Relaxed structures: amorphous SiO2/HfO2 with an oxide layer of 75% Be and 25% Tl

Each slab has the added oxide between SiO2 below and HfO2 above. Learned potentials melted, quenched and relaxed it. DFT then relaxed only its middle, for up to 12 steps.

A slab (Be6Hf24O103Si24Tl2), relaxed in r2SCAN:
159
Lattice="10.5 0 0 0 10.5 0 0 0 28" pbc="T T F"
O 2.121 7.28 5.25
O 0.8 4.905 5.266
O 0.813 2.128 5.611
O 10.127 7.461 5.621
O 3.674 9.359 5.555
O 4.831 1.484 5.659
O 3.021 3.514 5.726
Si 0.868 6.426 5.833
O 6.137 9.443 5.89
Si 1.425 3.586 6.014
O 0.05 10.174 6.024
Si 4.831 10.38 6.133
Si 3.241 7.932 6.221
Si 4.372 2.923 6.415
O 5.405 4.219 6.399
O 4.287 6.705 6.406
O 6.742 6.724 6.642
Si 9.913 8.779 6.574
Si 0.687 0.964 6.761
O 8.355 8.876 6.804
Si 6.857 8.357 6.886
Si 5.452 5.758 7.013
O 2.126 0.716 7.503
O 1.055 6.288 7.452
O 1.073 3.748 7.589
O 2.691 8.242 7.739
O 4.603 10.493 7.726
O 10.264 1.556 7.985
O 4.023 2.496 7.958
O 0.096 8.623 8.037
Si 1.317 7.613 8.342
Si 3.498 0.993 8.356
O 6.269 8.581 8.372
O 7.067 0.716 8.556
O 5.309 5.519 8.619
Si 0.381 2.865 8.744
Si 6.077 10.088 8.918
O 9.63 3.814 9.183
O 3.285 0.751 9.879
O 1.359 2.594 9.946
O 7.402 4.891 9.86
O 1.382 7.294 9.922
Si 5.834 5.181 10.126
Tl 8.723 1.049 10.305
Si 8.923 4.739 10.274
O 9.554 6.242 10.431
O 5.599 9.872 10.402
O 5.157 3.838 10.775
Be 2.242 1.534 10.859
Tl 2.376 4.621 10.968
Si 0.176 7.254 11.026
O 5.608 6.378 11.174
O 10.287 8.802 11.298
O 1.104 0.665 11.62
O 9.036 3.881 11.664
O 3.175 2.477 11.874
Si 5.806 10.414 11.907
O 5.692 1.521 11.966
Si 4.724 2.83 12.024
Si 0.641 9.834 12.277
O 7.281 10.015 12.403
Be 6.326 6.516 12.454
O 0.601 6.659 12.481
O 4.635 9.637 12.697
O 7.573 5.663 12.894
O 1.936 9.008 12.866
Si 8.559 4.358 13.128
Be 8.336 10.208 13.413
O 5.054 3.577 13.453
O 9.97 10.052 13.502
Si 3.326 9.446 13.58
O 6.178 7.357 13.845
O 9.872 4.891 13.923
Si 10.329 6.452 13.899
O 7.761 3.301 14.023
Be 7.697 6.673 14.222
O 9.076 7.414 14.198
O 3.069 0.304 14.392
O 3.679 8.167 14.589
O 8.214 0.122 14.906
Hf 6.173 3.97 15.006
Si 5.006 7.281 14.969
O 0.905 6.565 15.141
O 4.603 5.712 15.261
Si 9.914 10.218 15.277
O 7.476 5.666 15.441
O 0.028 1.194 15.613
O 0.829 9.307 15.577
Be 1.462 7.925 15.729
Hf 1.984 0.845 15.895
O 6.396 2.4 16.337
O 2.818 2.466 16.471
O 5.442 7.654 16.519
Hf 7.498 0.677 16.753
O 9.194 9.786 16.829
O 9.693 4.344 16.921
Hf 0.819 5.597 17.062
O 2.112 7.401 17.107
O 2.647 4.825 17.178
O 6.075 4.76 17.208
O 5.817 10.291 17.166
Hf 8.091 5.688 17.324
O 3.001 10.296 17.276
Hf 4.332 5.867 17.38
O 9.878 6.887 17.612
Be 4.418 0.4 17.887
O 8.046 1.962 18.247
Hf 2.705 3.069 18.341
O 7.565 7.34 18.317
O 4.494 1.899 18.447
O 0.929 2.028 18.41
Hf 6.132 3.134 18.437
Hf 5.977 8.597 18.408
Hf 9.783 3.056 18.541
Hf 9.385 8.652 18.476
Hf 2.646 8.751 18.506
O 4.289 7.331 18.735
O 0.79 4.604 18.945
O 0.764 9.364 18.949
O 4.39 4.424 18.959
O 7.9 4.445 18.954
O 7.729 9.78 18.962
O 4.394 9.819 19.092
O 2.584 3.291 20.611
O 6.081 3.293 20.613
O 9.583 3.287 20.615
O 2.583 8.539 20.627
O 6.081 8.54 20.627
O 9.582 8.536 20.626
O 2.583 0.565 20.815
O 6.086 0.565 20.817
O 9.584 0.56 20.82
O 2.583 5.817 20.812
O 6.088 5.817 20.817
O 9.585 5.815 20.813
Hf 0.834 4.702 21.097
Hf 4.334 4.705 21.097
Hf 7.836 4.703 21.1
Hf 0.835 9.951 21.111
Hf 4.334 9.952 21.111
Hf 7.832 9.95 21.113
Hf 2.585 2.041 22.196
Hf 6.084 2.041 22.198
Hf 9.585 2.036 22.199
Hf 2.584 7.284 22.206
Hf 6.086 7.286 22.208
Hf 9.585 7.283 22.206
O 0.835 0.893 22.629
O 4.334 0.894 22.627
O 7.834 0.891 22.632
O 0.837 3.331 22.568
O 4.33 3.333 22.568
O 7.83 3.33 22.57
O 0.833 6.137 22.628
O 4.334 6.138 22.626
O 7.839 6.137 22.631
O 0.834 8.578 22.582
O 4.333 8.578 22.582
O 7.829 8.577 22.584

A slab (Be6Hf24O103Si24Tl2), relaxed in r2SCAN:
159
Lattice="10.5 0 0 0 10.5 0 0 0 28" pbc="T T F"
O 8.537 1.519 5.265
O 7.627 9.33 5.301
O 7.318 6.586 5.367
O 8.149 4.062 5.54
O 9.685 7.836 5.497
O 0.241 3.421 5.607
O 1.026 5.926 5.771
Si 9.214 2.897 5.924
O 5.529 4.662 5.912
Si 8.112 7.9 5.931
Si 7.677 0.293 5.995
Si 7.079 5.138 6.101
O 2.837 4.144 6.159
Si 0.442 7.311 6.349
O 6.146 0.677 6.429
Si 1.261 4.443 6.409
O 1.574 8.473 6.615
Si 4.309 4.074 6.837
O 4.557 2.524 7.149
O 8.451 0.153 7.413
O 9.367 2.627 7.522
O 7.882 7.853 7.552
Si 5.653 1.527 7.748
O 7.405 5.312 7.693
O 10.353 6.924 7.8
O 3.285 7.091 7.913
O 0.984 4.418 8.028
Si 2.449 8.462 7.999
Si 8.473 1.536 8.282
O 4.376 4.827 8.272
O 3.362 9.729 8.347
O 7.002 2.208 8.351
Si 7.291 6.694 8.541
O 5.745 7.101 8.689
Si 4.351 6.326 8.848
O 5.24 0.658 9.029
Si 0.052 7.55 9.307
O 1.464 8.336 9.285
Si 0.552 4.646 9.58
Si 3.908 0.03 9.657
O 8.881 0.854 9.741
O 9.481 8.73 9.721
O 9.867 3.596 9.968
O 0.052 6.118 10.034
O 7.933 6.441 9.987
O 3.083 1.296 10.293
O 4.008 6.377 10.391
O 1.9 4.546 10.503
Si 9.417 10.085 10.6
O 4.263 9.543 10.877
O 0.277 0.07 11.285
O 7.613 2.593 11.36
Si 9.075 3.248 11.375
Si 7.743 5.873 11.5
O 6.21 5.348 11.623
Si 4.829 6.173 11.767
Si 3.227 1.739 11.87
Be 6.463 1.81 11.977
O 8.79 4.753 11.985
O 0.025 7.764 11.972
Si 2.331 4.662 12.059
O 8.606 9.607 12.078
O 10.239 2.446 12.198
O 4.784 1.73 12.325
Si 4.075 8.795 12.309
O 2.619 3.131 12.399
O 5.196 7.612 12.386
O 2.674 8.055 12.412
O 7.937 7.108 12.523
Si 0.527 1.047 12.565
O 3.752 5.308 12.581
O 2.157 0.82 12.68
Si 9.165 8.125 12.693
O 6.757 0.672 12.918
O 1.26 5.372 13.047
Be 7.914 10.409 13.408
Be 5.339 0.551 13.583
Hf 1.244 7.513 13.606
O 4.299 9.791 13.562
O 10.459 0.692 14.02
O 9.686 8.175 14.229
Be 1.07 4.982 14.605
O 8.01 10.137 14.894
Tl 4.173 3.248 15.045
O 0.664 3.6 14.998
O 5.292 0.843 15.127
O 1.934 8.76 15.053
Tl 8.173 5.387 15.346
O 1.366 6.328 15.295
Be 8.759 8.782 15.461
O 2.437 1.327 15.607
Hf 0.472 1.84 15.645
Hf 3.359 10.095 15.559
O 7.555 7.734 15.746
Hf 7.052 0.851 16.281
O 8.886 1.856 16.579
O 9.832 9.049 16.748
Hf 1.01 7.723 16.884
O 4.68 9.203 16.887
O 5.293 6.195 16.968
O 10.039 6.244 16.993
Hf 6.337 7.917 17.222
O 5.855 2.225 17.25
O 2.174 9.7 17.395
O 0.796 2.411 17.588
O 7.28 9.939 17.63
O 2.99 3.986 18.011
O 2.641 7.196 18.034
Be 1.484 3.661 18.178
O 8.316 4.207 18.321
Hf 9.474 2.577 18.444
Hf 4.45 2.575 18.503
Hf 4.13 5.876 18.47
O 7.894 7.505 18.525
Hf 9.07 9.289 18.582
Hf 9.202 5.918 18.691
Hf 3.589 9.258 18.661
O 4.342 0.619 19.016
O 0.309 4.279 19.028
O 0.042 7.8 18.994
O 9.71 0.644 19.072
O 5.325 4.25 19.078
O 5.054 7.723 19.051
O 1.857 2.428 20.632
O 7.105 2.433 20.611
O 1.856 5.932 20.635
O 7.103 5.937 20.614
O 1.857 9.435 20.633
O 7.102 9.444 20.61
O 4.576 2.435 20.815
O 9.83 2.43 20.819
O 4.573 5.936 20.811
O 9.83 5.933 20.822
O 4.574 9.436 20.813
O 9.83 9.432 20.817
Hf 0.448 0.681 21.114
Hf 5.693 0.686 21.094
Hf 0.445 4.181 21.117
Hf 5.691 4.186 21.095
Hf 0.446 7.684 21.116
Hf 5.691 7.688 21.093
Hf 3.112 2.432 22.214
Hf 8.353 2.431 22.2
Hf 3.112 5.934 22.214
Hf 8.353 5.934 22.201
Hf 3.112 9.434 22.215
Hf 8.353 9.435 22.199
O 1.817 0.685 22.591
O 4.261 0.683 22.631
O 7.061 0.69 22.571
O 9.503 0.68 22.633
O 1.815 4.183 22.591
O 4.259 4.185 22.629
O 7.06 4.188 22.568
O 9.499 4.181 22.632
O 1.816 7.685 22.591
O 4.26 7.684 22.63
O 7.06 7.693 22.564
O 9.5 7.684 22.634

A slab (Be6Hf24O103Si24Tl2), relaxed in r2SCAN:
159
Lattice="10.5 0 0 0 10.5 0 0 0 28" pbc="T T F"
O 0.289 7.352 5.313
O 8.168 8.371 5.311
O 5.524 9.154 5.442
O 7.539 0.433 5.471
O 8.546 5.795 5.52
O 2.95 8.216 5.517
O 7.878 3.098 5.846
Si 9.219 7.242 5.845
Si 7.068 9.426 5.913
O 3.415 0.221 6.173
O 9.895 1.526 6.24
O 10.325 4.081 6.218
Si 1.636 7.568 6.239
Si 4.06 9.236 6.172
Si 8.265 1.59 6.348
Si 8.732 4.411 6.339
O 1.94 2.366 6.366
Si 0.412 2.685 6.782
O 2.099 6.208 7.012
Si 2.875 1.327 7.217
O 1.203 8.597 7.429
O 9.375 7.399 7.463
O 7.112 9.356 7.545
O 4.313 8.902 7.723
O 7.849 1.303 7.927
O 4.19 2.051 7.863
O 8.316 4.594 7.883
Si 10.303 8.498 8.226
O 9.588 9.929 8.177
O 1.874 0.763 8.407
O 0.317 2.795 8.411
O 5.764 4.244 8.412
O 3.12 4.274 8.437
Si 2.657 5.803 8.486
Si 8.041 10.284 8.512
Si 4.426 3.384 8.765
O 3.954 6.67 8.942
Si 7.215 4.527 9.052
Si 4.032 8.274 9.159
Si 1.121 1.814 9.45
O 1.452 5.883 9.571
O 7.336 5.981 9.779
O 10.455 8.075 9.766
O 2.674 8.749 9.948
O 5.238 8.724 10.123
O 7.776 10.012 10.085
O 7.503 3.44 10.215
O 4.714 2.999 10.296
O 2.346 2.348 10.364
Si 0.527 6.776 10.537
O 0.059 1.516 10.643
O 4.204 0.495 11.044
O 9.749 5.972 11.078
Si 3.726 2.042 11.154
Si 8.127 6.223 11.171
Si 4.862 9.58 11.459
O 7.825 7.733 11.6
Si 2.308 8.735 11.56
Si 7.687 9.351 11.589
O 1.466 7.318 11.773
Si 7.523 3.488 11.85
Si 10.379 2.176 12.126
O 1.506 9.958 12.126
O 8.839 2.619 12.216
O 7.651 5.091 12.236
O 6.239 9.763 12.238
O 3.781 8.672 12.286
O 0.933 3.321 12.641
O 3.76 2.523 12.668
O 6.354 2.852 12.684
O 8.718 9.878 12.658
Tl 3.265 5.165 12.857
O 10.405 1.036 13.323
Be 5.122 2.363 13.375
Be 8.853 0.608 13.484
Be 1.075 10.483 13.482
Si 0.998 3.391 14.338
Tl 10.267 7.79 14.298
O 9.944 3.208 14.718
O 8.122 1.141 14.774
O 5.143 1.83 14.816
O 1.337 9.884 14.849
O 2.076 2.326 14.888
O 1.492 4.874 14.867
Be 6.615 1.547 15.271
Be 9.421 1.949 15.306
Be 3.551 2.233 15.511
O 3.755 3.548 16.505
O 3.361 1.056 16.715
O 9.947 1.329 16.657
O 10.215 6.461 16.744
O 3.374 9.05 16.708
O 6.662 1.143 16.805
O 6.816 3.833 16.759
O 3.314 6.17 16.849
O 6.749 6.314 16.822
O 6.727 9.154 16.754
O 10.131 9.248 16.776
Hf 1.607 10.209 16.751
Hf 1.423 5.161 16.93
O 10.211 4.017 17.024
Hf 5.075 4.992 17.185
Hf 8.478 5.036 17.238
Hf 4.994 10.212 17.195
Hf 8.445 10.306 17.159
Hf 3.304 2.429 18.273
Hf 10.331 2.488 18.317
O 1.695 3.634 18.311
Hf 3.241 7.645 18.269
Hf 6.743 7.7 18.298
Hf 10.262 7.782 18.288
O 1.529 8.828 18.336
Hf 6.76 2.49 18.358
O 1.47 1.097 18.604
O 4.996 8.81 18.621
O 8.461 8.837 18.586
O 5.035 3.619 18.679
O 8.467 3.585 18.668
O 1.467 6.348 18.716
O 4.997 1.032 18.768
O 8.47 1.043 18.764
O 5.022 6.303 18.774
O 8.498 6.318 18.775
O 3.25 2.208 20.431
O 6.747 2.204 20.43
O 10.25 2.202 20.43
O 3.243 7.456 20.426
O 6.749 7.453 20.427
O 10.252 7.453 20.428
O 3.248 4.929 20.621
O 6.75 4.928 20.621
O 10.249 4.925 20.617
O 3.25 10.181 20.622
O 6.749 10.178 20.619
O 10.249 10.177 20.619
Hf 1.5 0.797 20.913
Hf 5 0.798 20.914
Hf 8.5 0.795 20.912
Hf 1.498 6.047 20.91
Hf 4.999 6.045 20.909
Hf 8.501 6.044 20.91
Hf 3.248 3.462 22.014
Hf 6.749 3.46 22.013
Hf 10.249 3.461 22.012
Hf 3.248 8.71 22.01
Hf 6.748 8.71 22.009
Hf 10.249 8.709 22.011
O 1.499 2.17 22.385
O 5 2.171 22.386
O 8.499 2.169 22.381
O 1.497 4.612 22.439
O 4.998 4.612 22.439
O 8.501 4.611 22.44
O 1.498 7.419 22.383
O 4.995 7.42 22.377
O 8.501 7.419 22.38
O 1.498 9.861 22.439
O 4.999 9.86 22.439
O 8.498 9.86 22.439

A slab (Be6Hf24O103Si24Tl2), relaxed in r2SCAN:
159
Lattice="10.5 0 0 0 10.5 0 0 0 28" pbc="T T F"
O 8.62 4.161 5.223
O 5.714 4.137 5.415
O 0.747 5.16 5.381
O 2.702 7.331 5.508
O 5.277 7.773 5.695
O 3.892 2.138 5.843
O 7.341 6.293 5.832
Si 7.195 4.681 5.893
Si 10.064 4.243 6.043
O 3.81 9.864 6.02
O 3.202 4.806 6.131
Si 2.022 5.938 6.098
Si 4.367 3.67 6.266
Si 3.845 8.242 6.263
O 0.061 2.708 6.392
Si 6.628 7.547 6.549
O 7.486 8.92 6.481
O 9.301 0.423 6.661
Si 3.911 0.792 6.801
Si 8.727 9.537 7.312
O 7.202 4.192 7.431
O 9.757 8.275 7.394
Si 9.943 1.676 7.516
O 9.688 4.899 7.494
O 1.394 6.51 7.48
O 2.667 0.768 7.812
O 5.21 1.019 7.797
O 4.679 3.568 7.855
O 3.847 7.892 7.867
O 6.277 7.185 8.116
Si 0.535 7.675 8.201
Si 8.517 4.153 8.351
O 1.433 8.998 8.445
O 8.979 2.593 8.468
O 0.371 0.977 8.647
Si 1.675 0.043 8.849
Si 5.148 2.332 8.784
O 8.257 10.079 8.763
Si 4.896 7.31 8.973
O 6.541 2.609 9.547
O 8.245 5.071 9.587
O 10.489 7.043 9.587
O 4.105 6.074 9.747
O 4.058 2.251 9.996
O 2.255 0.119 10.305
O 5.437 8.114 10.311
Si 8.479 10.059 10.382
O 7.959 8.573 10.783
O 1.728 5.667 10.992
O 7.634 0.804 11.067
Si 6.984 2.282 11.075
Si 0.334 6.501 11.057
O 9.939 10.105 11.067
Si 8.16 5.065 11.167
Si 3.342 5.75 11.168
Si 6.685 7.765 11.319
O 7.019 6.167 11.496
Si 4.146 2.668 11.561
O 7.876 3.535 11.61
Be 2.724 0.254 11.663
O 3.796 4.263 11.727
O 9.659 5.489 11.653
O 5.67 2.326 12.032
O 0.373 7.683 12.119
O 3.622 6.97 12.237
O 3.213 1.604 12.401
O 2.412 9.505 12.597
O 6.508 8.301 12.809
Hf 0.21 9.516 12.804
Si 3.155 8.173 13.264
O 0.981 1.012 13.435
O 9.105 0.288 13.65
Be 2.533 1.237 13.858
O 9.367 2.896 13.889
O 4.412 8.774 14.092
Si 10.101 1.505 14.195
Tl 10.111 5.149 14.242
Be 7.711 0.397 14.317
O 2.105 7.61 14.306
Si 5.988 8.47 14.325
Be 7.957 3.049 14.66
O 10.256 8.682 14.706
O 7.536 4.516 14.811
O 6.85 9.746 14.896
O 3.186 1.056 15.186
O 7.404 1.642 15.171
O 6.22 7.182 15.246
Be 1.035 7.987 15.276
O 10.445 1.432 15.742
Be 9.199 8.506 15.823
Tl 3.406 5.83 15.914
Hf 7.093 5.702 16.3
O 8.837 7.151 16.516
O 1.09 7.518 16.728
Hf 6.871 0.419 16.885
O 1.346 4.674 16.945
O 8.772 9.627 16.864
O 5.123 9.676 16.942
Hf 3.537 0.572 17.027
O 5.512 4.697 16.97
O 8.753 4.667 17.144
O 1.653 10.158 17.214
Hf 10.369 5.952 17.415
Hf 10.272 0.593 17.502
O 5.485 1.689 17.498
O 8.324 1.538 17.816
O 3.122 2.293 17.942
O 3.417 7.443 18.236
O 6.794 7.262 18.257
Hf 5.069 3.474 18.437
O 0.173 2.203 18.545
Hf 1.728 3.562 18.541
Hf 1.708 8.533 18.493
Hf 8.772 3.31 18.616
Hf 5.092 8.442 18.559
Hf 8.502 8.355 18.571
O 10.294 7.294 18.878
O 6.965 9.802 18.926
O 3.451 9.867 19.03
O 6.931 4.072 19.079
O 3.444 4.569 19.071
O 10.398 4.648 19.089
O 10.324 9.783 19.063
O 1.66 3.36 20.679
O 5.159 3.365 20.676
O 8.667 3.36 20.679
O 1.663 8.609 20.687
O 5.162 8.613 20.684
O 8.671 8.608 20.687
O 1.659 0.637 20.882
O 5.16 0.639 20.876
O 8.663 0.635 20.881
O 1.661 5.888 20.88
O 5.163 5.891 20.872
O 8.664 5.888 20.876
Hf 3.412 4.777 21.16
Hf 6.912 4.778 21.16
Hf 10.413 4.775 21.164
Hf 3.409 10.025 21.169
Hf 6.911 10.026 21.168
Hf 10.413 10.023 21.173
Hf 1.66 2.114 22.267
Hf 5.16 2.115 22.261
Hf 8.661 2.112 22.265
Hf 1.663 7.36 22.271
Hf 5.164 7.361 22.266
Hf 8.666 7.359 22.27
O 3.409 3.41 22.635
O 6.909 3.408 22.631
O 10.41 3.408 22.64
O 3.411 8.657 22.643
O 6.914 8.657 22.64
O 10.416 8.655 22.649
O 3.411 0.969 22.691
O 6.909 0.968 22.689
O 10.409 0.967 22.695
O 3.416 6.215 22.688
O 6.913 6.215 22.687
O 10.412 6.213 22.692

A slab (Be6Hf24O103Si24Tl2), relaxed in r2SCAN:
159
Lattice="10.5 0 0 0 10.5 0 0 0 28" pbc="T T F"
O 6.755 5.609 5.34
O 3.919 6.022 5.331
O 9.316 6.219 5.348
O 10.026 8.776 5.347
O 8.464 3.611 5.515
O 1.366 6.71 5.513
O 8.96 0.891 5.729
Si 8.218 5.173 5.914
Si 10.4 7.28 5.915
O 2.693 2.35 6.027
Si 5.292 5.45 6.014
O 5.055 3.831 6.081
O 0.951 0.298 6.195
Si 9.948 10.167 6.197
Si 8.991 2.382 6.434
Si 2.692 6.386 6.365
O 4.995 1.237 6.722
Si 4.161 2.634 6.699
O 0.071 2.704 6.706
Si 1.38 1.749 6.793
O 3.12 7.67 7.259
O 5.299 9.043 7.333
O 5.401 6.365 7.381
O 2.547 5.173 7.458
O 8.339 5.241 7.533
O 10.437 7.407 7.546
O 9.418 9.768 7.695
Si 5.199 0.071 7.848
O 8.08 2.36 7.788
Si 4.609 7.704 7.916
O 3.86 3.095 8.221
O 1.715 1.569 8.356
Si 9.597 8.398 8.545
O 6.625 0.3 8.556
O 3.906 0.121 8.826
Si 3.162 4.442 8.786
O 8.208 7.57 8.814
Si 8.342 5.941 8.974
Si 7.545 1.565 9.113
O 1.671 9.611 9.197
Si 2.456 0.516 9.295
O 4.583 7.849 9.533
O 1.767 4.185 9.634
O 9.768 5.444 9.645
O 4.062 5.396 9.666
O 7.135 5.386 9.906
O 6.847 2.727 10.017
O 10.236 8.382 10.05
O 8.685 0.94 10.111
O 2.128 7.176 10.234
Si 0.349 4.451 10.398
Si 3.698 6.801 10.387
Si 1.319 8.562 10.363
O 10.15 2.991 10.658
O 2.523 1.016 10.82
Si 6.8 4.109 10.908
Si 9.491 1.676 11.341
O 5.372 4.132 11.617
O 1.685 9.197 11.811
O 0.173 0.719 11.926
O 0.568 5.106 11.86
O 4.099 6.587 11.916
Si 1.731 0.321 12.051
O 7.907 4.268 12.102
Be 4.473 5.081 12.292
Tl 8.959 6.719 12.278
O 8.602 1.854 12.685
O 2.15 3.239 12.877
Be 0.909 4.073 12.931
O 2.472 0.704 13.428
Be 3.839 6.654 13.513
O 4.057 5.131 13.783
Si 2.809 2.246 13.935
Hf 8.057 3.374 13.933
O 10.244 3.919 14.081
O 4.441 2.41 14.218
Be 5.01 3.995 14.205
O 3.75 8.01 14.174
O 6.468 4.517 14.414
Tl 9.063 10.353 14.597
O 6.156 7.208 14.693
Be 5.493 1.162 14.938
O 6.869 1.981 14.871
Si 5.083 8.4 14.943
O 5.735 9.925 14.928
O 8.898 5.894 15.005
Si 10.319 5.106 15.194
O 1.033 6.164 15.167
O 2.084 2.447 15.359
Hf 7.088 5.915 15.932
O 8.214 3.836 16.269
O 4.779 8.342 16.603
O 10.218 1.105 16.7
O 5.092 1.171 16.656
O 0.183 4.452 16.721
O 5.633 4.511 16.841
O 7.379 7.979 16.815
O 7.634 0.774 16.914
Hf 6.721 2.646 16.932
O 10.138 8.032 16.851
Hf 1.211 2.347 17.068
Hf 1.119 6.749 17.114
Hf 6.436 9.699 17.163
O 2.18 0.574 17.734
O 2.976 6.039 17.735
O 2.111 8.44 17.819
O 2.936 3.021 18.049
O 8.025 5.913 17.951
Be 1.339 9.784 17.98
Hf 9.206 4.32 18.245
Hf 3.975 1.227 18.317
Hf 4.28 4.567 18.298
Hf 3.96 7.824 18.332
Hf 8.856 7.822 18.281
Hf 9.098 0.848 18.35
O 8.012 2.7 18.543
O 7.897 9.619 18.679
O 5.01 9.773 18.727
O 0.076 2.729 18.808
O 5.359 2.737 18.791
O 0.005 6.207 18.761
O 0.059 9.843 18.834
O 5.234 6.324 18.871
O 4.07 0.997 20.455
O 9.32 1.002 20.452
O 4.074 4.498 20.455
O 9.323 4.503 20.454
O 4.076 8.003 20.458
O 9.327 7.996 20.456
O 1.345 0.997 20.648
O 6.599 4.499 20.649
O 1.354 7.997 20.649
O 6.595 0.998 20.652
O 1.349 4.498 20.651
O 6.601 7.996 20.651
Hf 0.231 2.748 20.936
Hf 5.481 2.749 20.939
Hf 0.233 6.249 20.939
Hf 5.485 6.247 20.939
Hf 0.234 9.746 20.935
Hf 5.482 9.746 20.94
Hf 2.816 0.996 22.038
Hf 8.066 0.998 22.037
Hf 2.816 4.495 22.039
Hf 8.068 4.498 22.038
Hf 2.82 7.997 22.04
Hf 8.07 7.997 22.039
O 4.108 2.747 22.407
O 9.358 2.75 22.405
O 4.111 6.245 22.408
O 9.362 6.248 22.411
O 4.111 9.749 22.413
O 9.36 9.75 22.403
O 1.667 2.745 22.465
O 6.918 2.75 22.466
O 1.67 6.248 22.469
O 6.921 6.247 22.468
O 1.669 9.746 22.465
O 6.92 9.746 22.466

A slab (Be6Hf24O103Si24Tl2), relaxed in r2SCAN:
159
Lattice="10.5 0 0 0 10.5 0 0 0 28" pbc="T T F"
O 10.09 9.16 5.318
O 9.346 1.275 5.402
O 10.116 6.56 5.387
O 9.196 4.045 5.533
O 2.081 8.043 5.627
Si 0.441 7.893 5.899
O 7.469 5.895 6.068
Si 9.2 10.285 6.093
Si 9.087 5.543 6.178
O 4.703 9.292 6.217
O 7.614 9.796 6.19
Si 9.341 2.633 6.322
O 5.853 1.203 6.384
O 4.55 5.86 6.374
Si 3.198 8.731 6.699
Si 6.062 10.117 6.729
O 5.995 3.833 6.845
Si 6.083 5.442 6.841
O 0.166 2.857 7.224
Si 6.465 2.39 7.327
O 8.076 2.392 7.302
O 2.293 9.936 7.293
O 0.282 7.858 7.54
O 10.027 10.475 7.499
O 1.754 5.787 7.642
Si 3.392 6.002 7.575
O 9.614 5.577 7.755
O 3.493 7.612 7.852
Si 1.002 10.329 8.193
O 6.267 6.156 8.284
O 6.15 9.936 8.345
Si 0.398 6.431 8.351
O 3.85 4.76 8.545
O 1.461 1.271 8.774
O 6.029 2.026 8.844
Si 0.568 2.601 8.766
Si 6.558 0.579 9.4
O 1.425 3.849 9.368
O 8.162 0.42 9.481
O 0.95 9.369 9.543
O 9.791 2.436 9.805
Si 2.929 4.308 9.822
Si 6.58 6.434 9.845
O 0.28 6.355 9.937
O 8.154 6.542 10.193
O 5.847 7.796 10.328
O 3.569 2.989 10.44
Si 9.077 1.192 10.57
O 5.903 0.421 10.839
O 5.866 5.255 10.773
O 3.107 5.498 10.932
Si 9.56 6.652 10.994
Si 0.51 9.38 11.128
Be 4.513 0.189 11.333
O 10.187 0.277 11.26
Be 4.489 5.945 11.439
O 9.94 8.151 11.466
O 8.005 1.429 11.769
Be 6.18 4.188 11.842
O 4.202 9.294 11.846
O 3.436 1.046 11.927
Si 5.459 8.272 11.871
Si 3.562 2.664 12.03
O 9.519 5.503 12.176
O 1.623 9.43 12.253
O 5.064 3.291 12.447
O 6.749 9.144 12.437
O 4.925 6.911 12.545
Si 7.135 0.266 12.595
Be 2.966 10.051 12.701
O 7.341 3.952 12.838
O 2.473 3.229 13.041
Tl 1.917 5.553 13.337
O 5.94 1.079 13.365
Si 8.569 4.882 13.401
Be 6.115 2.732 13.542
O 8.241 0.121 13.842
Tl 0.718 1.26 13.987
O 7.922 6.228 14.045
O 3.287 10.485 14.213
O 9.395 4.074 14.548
Hf 4.724 0.789 15.115
O 5.804 2.768 15.057
Si 7.825 9.925 15.216
O 8.546 8.483 15.289
O 6.185 9.731 15.39
Si 8.054 6.951 15.475
O 6.632 6.933 16.286
O 8.126 0.32 16.519
O 9.064 6.143 16.451
O 3.859 2.205 16.581
O 0.64 2.629 16.623
Hf 9.548 4.049 16.583
O 0.911 5.106 16.728
O 1.057 10.463 16.715
O 3.992 4.837 16.76
O 3.944 7.717 16.823
O 4.138 10.178 16.846
Hf 5.658 3.631 16.851
O 7.53 4.244 16.907
Hf 2.338 3.61 17.165
Hf 5.685 8.646 17.205
Hf 2.226 8.921 17.297
O 0.285 8.111 17.577
Be 9.432 8.799 17.965
O 5.949 2.061 18.102
O 9.206 2.307 18.139
O 8.156 8.014 18.107
Hf 0.524 1.152 18.157
Hf 7.524 6.129 18.223
Hf 7.732 1.008 18.343
Hf 4.06 6.224 18.319
Hf 0.631 6.272 18.339
Hf 4.089 1.015 18.353
O 2.325 2.16 18.591
O 5.765 4.837 18.714
O 9.395 5.122 18.734
O 5.727 7.32 18.683
O 2.355 7.355 18.654
O 5.913 10.112 18.721
O 2.339 4.846 18.808
O 2.486 10.109 18.844
O 9.444 10.194 18.755
O 0.608 0.814 20.444
O 4.12 0.808 20.449
O 7.62 0.813 20.446
O 0.603 6.061 20.442
O 4.119 6.058 20.443
O 7.607 6.064 20.444
O 0.608 3.537 20.635
O 4.111 3.532 20.633
O 7.609 3.537 20.637
O 0.614 8.788 20.631
O 4.116 8.785 20.636
O 7.615 8.786 20.642
Hf 2.36 4.651 20.923
Hf 5.86 4.655 20.927
Hf 9.358 4.656 20.925
Hf 2.365 9.904 20.928
Hf 5.867 9.903 20.931
Hf 9.364 9.908 20.928
Hf 0.609 2.071 22.027
Hf 4.112 2.07 22.028
Hf 7.612 2.07 22.028
Hf 0.611 7.321 22.022
Hf 4.114 7.318 22.025
Hf 7.613 7.318 22.029
O 2.362 0.779 22.395
O 5.868 0.78 22.399
O 9.365 0.78 22.402
O 2.361 6.028 22.387
O 5.862 6.028 22.401
O 9.358 6.029 22.397
O 2.361 3.22 22.453
O 5.858 3.221 22.457
O 9.359 3.222 22.455
O 2.362 8.468 22.453
O 5.862 8.47 22.458
O 9.367 8.471 22.455
